Relaxed crystal structures

Mg2In5 (C2/c), relaxed in r2SCAN:
{"group": "C2/c", "cell": {"a": 15.055, "b": 5.548, "c": 8.227, "beta": 94.41}, "sites": [["Mg", "8f", 0.0738, 0.1677, 0.1075], ["In", "4e", 0, 0.6835, 0.25], ["In", "8f", 0.1311, 0.3317, 0.4631], ["In", "8f", 0.2178, 0.1472, 0.8259]]}

KMg2Cd2As3 (R-3m), relaxed in r2SCAN:
{"group": "R-3m", "cell": {"a": 4.446, "c": 35.981}, "sites": [["K", "3a", 0, 0, 0], ["Mg", "6c", 0, 0, 0.1981], ["Cd", "6c", 0, 0, 0.412], ["As", "3b", 0, 0, 0.5], ["As", "6c", 0, 0, 0.2703]]}

Li4MgHg (P21/m), relaxed in r2SCAN:
{"group": "P2_1/m", "cell": {"a": 5.68, "b": 4.708, "c": 8.62, "beta": 108.88}, "sites": [["Li", "2e", -0.0025, 0.25, 0.0774], ["Li", "2e", 0.2392, 0.25, 0.4099], ["Li", "2e", 0.4919, 0.25, 0.0854], ["Li", "2e", 0.7013, 0.25, 0.4183], ["Mg", "2e", 0.1259, 0.25, 0.7379], ["Hg", "2e", 0.6324, 0.25, 0.7526]]}

Li4MgHg (P-3m1), relaxed in r2SCAN:
{"group": "P-3m1", "cell": {"a": 4.696, "c": 5.704}, "sites": [["Hg", "1a", 0, 0, 0], ["Mg", "1b", 0, 0, 0.5], ["Li", "2d", "1/3", "2/3", 0.2031], ["Li", "2d", "1/3", "2/3", 0.7382]]}

LiMgSb (F-43m), relaxed in r2SCAN:
{"group": "F-43m", "cell": {"a": 6.339}, "sites": [["Mg", "4a", 0, 0, 0], ["Li", "4c", 0.25, 0.25, 0.25], ["Sb", "4b", 0.5, 0.5, 0.5]]}
